Relaxed structures from a DFT study of atomic Cl adsorbed on bare cubic TaN(100), distorted

They can include metastable forms and reference structures, such as a clean host or a free molecule. Learned potentials proposed many of the starting structures, and made any amorphous part.

A slab (ClN48Ta48), relaxed in r2SCAN+rVV10 with the first 32 atoms held:
97
Lattice="12.4087 0 0 0 12.4087 0 0 0 22" pbc="T T F"
N 0 0 5
N 3.102 0 5
N 6.204 0 5
N 9.306 0 5
Ta 1.551 1.551 5
Ta 4.653 1.551 5
Ta 7.755 1.551 5
Ta 10.858 1.551 5
N 0 3.102 5
N 3.102 3.102 5
N 6.204 3.102 5
N 9.306 3.102 5
Ta 1.551 4.653 5
Ta 4.653 4.653 5
Ta 7.755 4.653 5
Ta 10.858 4.653 5
N 0 6.204 5
N 3.102 6.204 5
N 6.204 6.204 5
N 9.306 6.204 5
Ta 1.551 7.755 5
Ta 4.653 7.755 5
Ta 7.755 7.755 5
Ta 10.858 7.755 5
N 0 9.306 5
N 3.102 9.306 5
N 6.204 9.306 5
N 9.306 9.306 5
Ta 1.551 10.858 5
Ta 4.653 10.858 5
Ta 7.755 10.858 5
Ta 10.858 10.858 5
N 4.603 1.371 7.1
N 10.839 1.386 7.149
N 7.77 1.711 7.135
N 1.606 1.753 7.104
Ta 9.451 3.119 7.112
N 1.597 4.48 7.108
N 7.759 4.485 7.133
N 10.863 4.831 7.133
N 4.65 4.865 7.106
Ta 9.161 6.194 7.116
N 4.649 7.554 7.104
N 10.846 7.597 7.139
N 1.599 7.941 7.106
N 7.775 7.931 7.133
Ta 3.312 9.297 7.146
Ta 9.457 9.328 7.114
N 1.599 10.674 7.103
N 4.598 11.044 7.104
N 10.867 11.037 7.142
Ta 9.165 12.391 7.116
Ta 0.147 0.011 7.194
Ta 2.881 0.008 7.159
Ta 3.318 3.123 7.154
Ta 6.065 3.113 7.209
Ta 12.326 3.105 7.227
Ta 0.153 6.212 7.192
Ta 2.904 6.21 7.153
Ta 6.06 9.307 7.211
Ta 12.325 9.309 7.231
N 7.755 10.683 7.152
Ta 6.29 12.402 7.227
Ta 6.355 6.189 7.284
Ta 7.634 1.421 9.238
Ta 4.773 1.455 9.218
Ta 1.444 1.637 9.223
Ta 10.995 1.663 9.245
Ta 10.985 4.537 9.236
Ta 1.43 4.579 9.221
Ta 4.746 4.635 9.205
Ta 7.664 7.645 9.223
Ta 1.431 7.834 9.22
Ta 4.724 7.783 9.2
Ta 10.987 7.871 9.238
Ta 10.985 10.748 9.24
Ta 1.442 10.779 9.223
Ta 4.776 10.926 9.223
Ta 7.633 10.962 9.25
N 9.332 3.084 9.318
N 3.062 6.207 9.338
N 9.345 6.224 9.303
N 3.14 3.092 9.391
Ta 7.677 4.754 9.393
N 3.137 9.32 9.4
N 9.321 9.309 9.353
N 3.071 12.407 9.36
N 9.305 12.402 9.35
N 12.387 0.002 9.544
N 6.235 3.071 9.505
N 12.386 6.208 9.537
N 6.249 9.306 9.576
N 6.086 6.236 9.652
N 0.027 3.101 9.918
N 0.024 9.313 9.913
N 6.179 12.401 9.918
Cl 7.905 4.743 11.779

A slab (ClN48Ta48), relaxed in r2SCAN+rVV10 with the first 32 atoms held:
97
Lattice="12.4087 0 0 0 12.4087 0 0 0 22" pbc="T T F"
N 0 0 5
N 3.102 0 5
N 6.204 0 5
N 9.306 0 5
Ta 1.551 1.551 5
Ta 4.653 1.551 5
Ta 7.755 1.551 5
Ta 10.858 1.551 5
N 0 3.102 5
N 3.102 3.102 5
N 6.204 3.102 5
N 9.306 3.102 5
Ta 1.551 4.653 5
Ta 4.653 4.653 5
Ta 7.755 4.653 5
Ta 10.858 4.653 5
N 0 6.204 5
N 3.102 6.204 5
N 6.204 6.204 5
N 9.306 6.204 5
Ta 1.551 7.755 5
Ta 4.653 7.755 5
Ta 7.755 7.755 5
Ta 10.858 7.755 5
N 0 9.306 5
N 3.102 9.306 5
N 6.204 9.306 5
N 9.306 9.306 5
Ta 1.551 10.858 5
Ta 4.653 10.858 5
Ta 7.755 10.858 5
Ta 10.858 10.858 5
Ta 2.961 0 7.127
N 4.645 1.371 7.131
N 10.821 1.376 7.108
N 1.554 1.716 7.114
N 7.744 1.756 7.092
Ta 3.256 3.102 7.095
N 7.744 4.448 7.091
N 1.555 4.488 7.114
N 4.644 4.832 7.13
N 10.821 4.828 7.108
Ta 2.961 6.204 7.127
N 4.652 7.585 7.149
N 10.817 7.565 7.105
N 1.572 7.933 7.149
N 7.823 7.939 7.105
Ta 3.265 9.306 7.12
N 1.572 10.68 7.149
N 7.823 10.674 7.106
N 4.651 11.028 7.149
N 10.816 11.047 7.105
Ta 6.343 0.004 7.229
Ta 9.112 0.019 7.153
Ta 9.492 3.102 7.151
Ta 12.259 3.102 7.188
Ta 0.092 6.21 7.224
Ta 6.344 6.2 7.229
Ta 9.113 6.185 7.153
Ta 6.128 9.306 7.22
Ta 9.539 9.306 7.157
Ta 12.281 9.306 7.186
Ta 0.092 12.403 7.224
Ta 6.02 3.102 7.289
Ta 1.435 1.434 9.22
Ta 7.736 1.462 9.189
Ta 10.988 1.472 9.219
N 3.01 3.102 9.226
Ta 7.738 4.742 9.189
Ta 10.987 4.732 9.219
Ta 1.434 4.77 9.221
Ta 1.421 7.652 9.245
Ta 10.97 7.666 9.226
Ta 7.646 7.831 9.224
Ta 7.645 10.781 9.224
Ta 10.97 10.947 9.226
Ta 1.42 10.961 9.246
Ta 4.746 1.737 9.346
N 9.375 3.102 9.335
Ta 4.746 4.465 9.346
Ta 4.785 7.866 9.251
N 3.117 9.306 9.349
Ta 4.785 10.747 9.252
N 3.079 6.208 9.359
N 9.291 6.237 9.438
N 9.338 9.307 9.351
N 3.079 12.405 9.359
N 9.291 12.376 9.436
N 0.018 3.102 9.523
N 6.444 3.102 9.498
N 0.022 9.307 9.548
N 6.164 0.014 9.568
N 6.164 6.189 9.567
N 12.399 6.208 9.92
N 6.243 9.306 9.915
N 12.399 12.406 9.92
Cl 4.586 3.1 11.619

A slab (ClN48Ta48), relaxed in rev-vdW-DF2 with the first 32 atoms held:
97
Lattice="12.4534 0 0 0 12.4534 0 0 0 22.0792" pbc="T T F"
N 0 0 5.018
N 3.113 0 5.018
N 6.226 0 5.018
N 9.339 0 5.018
Ta 1.557 1.557 5.018
Ta 4.67 1.557 5.018
Ta 7.783 1.557 5.018
Ta 10.897 1.557 5.018
N 0 3.113 5.018
N 3.113 3.113 5.018
N 6.226 3.113 5.018
N 9.339 3.113 5.018
Ta 1.557 4.67 5.018
Ta 4.67 4.67 5.018
Ta 7.783 4.67 5.018
Ta 10.897 4.67 5.018
N 0 6.226 5.018
N 3.113 6.226 5.018
N 6.226 6.226 5.018
N 9.339 6.226 5.018
Ta 1.557 7.783 5.018
Ta 4.67 7.783 5.018
Ta 7.783 7.783 5.018
Ta 10.897 7.783 5.018
N 0 9.339 5.018
N 3.113 9.339 5.018
N 6.226 9.339 5.018
N 9.339 9.339 5.018
Ta 1.557 10.897 5.018
Ta 4.67 10.897 5.018
Ta 7.783 10.897 5.018
Ta 10.897 10.897 5.018
N 4.65 1.38 7.147
N 7.78 4.507 7.143
N 4.659 4.861 7.149
N 1.581 7.964 7.149
N 1.575 10.726 7.149
Ta 0.125 0.009 7.241
Ta 2.931 0.007 7.178
N 10.877 1.394 7.171
N 1.58 1.744 7.15
N 7.793 1.723 7.155
Ta 3.29 3.119 7.178
Ta 6.102 3.129 7.25
Ta 9.481 3.128 7.159
N 1.577 4.494 7.152
N 10.893 4.845 7.154
Ta 0.13 6.23 7.239
Ta 2.934 6.229 7.172
Ta 9.184 6.216 7.162
N 4.654 7.604 7.15
N 10.883 7.619 7.162
N 7.8 7.955 7.157
Ta 3.287 9.347 7.168
Ta 6.098 9.341 7.249
Ta 9.491 9.35 7.163
N 7.788 10.725 7.168
N 4.647 11.081 7.155
N 10.897 11.071 7.162
Ta 9.195 12.445 7.16
Ta 12.348 3.115 7.258
Ta 6.362 6.216 7.279
Ta 12.35 9.341 7.258
Ta 6.334 12.451 7.261
Ta 4.743 1.535 9.259
Ta 7.694 1.464 9.265
Ta 1.48 1.573 9.264
Ta 11.001 1.628 9.278
Ta 4.741 4.639 9.257
Ta 10.992 4.589 9.265
Ta 1.47 4.657 9.263
Ta 7.699 7.72 9.26
Ta 1.467 7.803 9.261
Ta 4.735 7.821 9.256
Ta 10.992 7.864 9.27
Ta 10.989 10.827 9.271
Ta 1.476 10.883 9.265
Ta 4.752 10.893 9.268
Ta 7.694 10.956 9.275
N 3.138 3.108 9.448
N 9.353 3.093 9.379
Ta 7.717 4.737 9.422
N 3.078 6.23 9.411
N 9.37 6.251 9.36
N 3.133 9.346 9.449
N 9.342 9.343 9.421
N 9.344 12.448 9.414
N 3.085 12.45 9.435
N 12.431 0 9.629
N 6.247 3.084 9.569
N 12.425 6.229 9.616
N 6.136 6.25 9.627
N 6.259 9.34 9.651
N 6.182 12.444 9.745
N 0.041 3.111 9.769
N 0.036 9.348 9.772
Cl 7.917 4.759 11.812

A slab (ClN48Ta48), relaxed in vdW-DF2 with the first 32 atoms held:
97
Lattice="12.7711 0 0 0 12.7711 0 0 0 22.6424" pbc="T T F"
N 0 0 5.146
N 3.193 0 5.146
N 6.385 0 5.146
N 9.578 0 5.146
Ta 1.596 1.596 5.146
Ta 4.789 1.596 5.146
Ta 7.981 1.596 5.146
Ta 11.175 1.596 5.146
N 0 3.193 5.146
N 3.193 3.193 5.146
N 6.385 3.193 5.146
N 9.578 3.193 5.146
Ta 1.596 4.789 5.146
Ta 4.789 4.789 5.146
Ta 7.981 4.789 5.146
Ta 11.175 4.789 5.146
N 0 6.385 5.146
N 3.193 6.385 5.146
N 6.385 6.385 5.146
N 9.578 6.385 5.146
Ta 1.596 7.981 5.146
Ta 4.789 7.981 5.146
Ta 7.981 7.981 5.146
Ta 11.175 7.981 5.146
N 0 9.578 5.146
N 3.193 9.578 5.146
N 6.385 9.578 5.146
N 9.578 9.578 5.146
Ta 1.596 11.175 5.146
Ta 4.789 11.175 5.146
Ta 7.981 11.175 5.146
Ta 11.175 11.175 5.146
N 4.731 1.39 7.321
N 8.031 1.695 7.343
N 1.669 1.802 7.322
Ta 9.62 3.365 7.339
N 1.654 4.626 7.334
N 7.857 4.675 7.327
N 4.761 4.967 7.345
Ta 9.52 6.236 7.346
N 4.753 7.767 7.317
N 1.668 8.188 7.327
Ta 9.648 9.706 7.332
N 1.656 11.009 7.335
N 4.744 11.339 7.329
Ta 9.517 12.641 7.33
Ta 0.188 0.033 7.406
Ta 2.956 0.016 7.375
N 11.123 1.517 7.355
Ta 3.443 3.189 7.374
Ta 6.195 3.17 7.398
N 11.29 4.934 7.378
Ta 0.197 6.42 7.4
Ta 2.967 6.401 7.376
N 11.135 7.888 7.353
N 8.032 8.062 7.352
Ta 6.21 9.541 7.42
Ta 3.441 9.56 7.37
N 7.896 11.015 7.397
N 11.269 11.328 7.389
Ta 12.741 3.2 7.513
Ta 12.731 9.591 7.512
Ta 6.437 12.752 7.51
Ta 6.458 6.364 7.564
Ta 7.835 1.437 9.536
Ta 4.938 1.454 9.544
Ta 11.315 1.755 9.539
Ta 7.876 7.834 9.542
Ta 4.918 7.916 9.544
Ta 11.324 8.123 9.54
N 9.543 0.004 9.598
Ta 1.447 1.717 9.55
N 3.208 3.188 9.585
N 9.615 3.197 9.576
Ta 1.464 4.676 9.552
Ta 11.343 4.653 9.571
Ta 4.963 4.884 9.558
N 3.198 6.38 9.577
N 9.61 6.422 9.579
Ta 1.448 8.111 9.551
N 3.213 9.583 9.605
N 9.619 9.582 9.603
Ta 11.33 11.024 9.577
Ta 1.461 11.068 9.554
Ta 4.94 11.281 9.552
Ta 7.837 11.319 9.583
N 3.186 12.763 9.593
N 6.413 3.176 9.734
N 12.733 0.013 9.784
Ta 7.921 4.907 9.76
N 12.76 6.397 9.785
N 6.437 9.571 9.805
N 6.312 6.445 10.19
N 0.03 3.192 10.3
N 0.026 9.582 10.301
N 6.37 12.767 10.307
Cl 8.221 4.759 12.168

A slab (ClN48Ta48), relaxed in RPBE with the first 32 atoms held:
97
Lattice="12.5552 0 0 0 12.5552 0 0 0 22.2596" pbc="T T F"
N 0 0 5.059
N 3.139 0 5.059
N 6.277 0 5.059
N 9.416 0 5.059
Ta 1.569 1.569 5.059
Ta 4.708 1.569 5.059
Ta 7.846 1.569 5.059
Ta 10.986 1.569 5.059
N 0 3.139 5.059
N 3.139 3.139 5.059
N 6.277 3.139 5.059
N 9.416 3.139 5.059
Ta 1.569 4.708 5.059
Ta 4.708 4.708 5.059
Ta 7.846 4.708 5.059
Ta 10.986 4.708 5.059
N 0 6.277 5.059
N 3.139 6.277 5.059
N 6.277 6.277 5.059
N 9.416 6.277 5.059
Ta 1.569 7.846 5.059
Ta 4.708 7.846 5.059
Ta 7.846 7.846 5.059
Ta 10.986 7.846 5.059
N 0 9.416 5.059
N 3.139 9.416 5.059
N 6.277 9.416 5.059
N 9.416 9.416 5.059
Ta 1.569 10.986 5.059
Ta 4.708 10.986 5.059
Ta 7.846 10.986 5.059
Ta 10.986 10.986 5.059
Ta 2.931 0.008 7.25
N 4.663 1.392 7.19
N 10.962 1.404 7.232
N 7.866 1.731 7.217
N 1.618 1.765 7.194
Ta 3.338 3.155 7.244
Ta 9.556 3.158 7.207
N 1.608 4.538 7.197
N 7.849 4.542 7.216
N 4.706 4.912 7.195
N 10.986 4.887 7.215
Ta 2.952 6.281 7.241
Ta 9.269 6.264 7.213
N 4.699 7.656 7.195
N 10.97 7.685 7.221
N 1.613 8.026 7.196
N 7.867 8.022 7.213
Ta 3.333 9.415 7.235
Ta 9.564 9.433 7.21
N 1.607 10.81 7.192
N 7.851 10.811 7.232
N 4.66 11.172 7.195
N 10.991 11.163 7.223
Ta 9.277 12.538 7.21
Ta 0.133 0.011 7.279
Ta 12.473 3.14 7.29
Ta 6.153 3.152 7.295
Ta 0.139 6.285 7.276
Ta 6.422 6.262 7.347
Ta 6.144 9.419 7.29
Ta 12.472 9.418 7.294
Ta 6.362 12.548 7.291
Ta 7.725 1.438 9.336
Ta 4.816 1.485 9.323
Ta 1.472 1.65 9.331
Ta 11.126 1.679 9.346
Ta 1.458 4.639 9.329
Ta 11.117 4.595 9.334
Ta 4.791 4.689 9.313
Ta 7.756 7.755 9.322
Ta 1.458 7.922 9.328
Ta 4.78 7.874 9.311
Ta 11.114 7.96 9.339
Ta 1.469 10.912 9.332
Ta 11.11 10.88 9.342
Ta 4.817 11.04 9.332
Ta 7.725 11.08 9.348
N 9.452 3.121 9.445
N 9.446 6.301 9.431
N 3.179 3.13 9.529
Ta 7.769 4.804 9.517
N 3.097 6.28 9.472
N 3.176 9.426 9.536
N 9.434 9.419 9.486
N 9.405 12.548 9.479
N 3.105 12.553 9.498
N 6.299 3.105 9.625
N 12.541 0.001 9.666
N 6.172 6.309 9.747
N 12.541 6.283 9.659
N 6.311 9.417 9.708
N 0.032 3.138 10.01
N 0.026 9.424 10.004
N 6.245 12.544 9.993
Cl 7.964 4.798 11.938
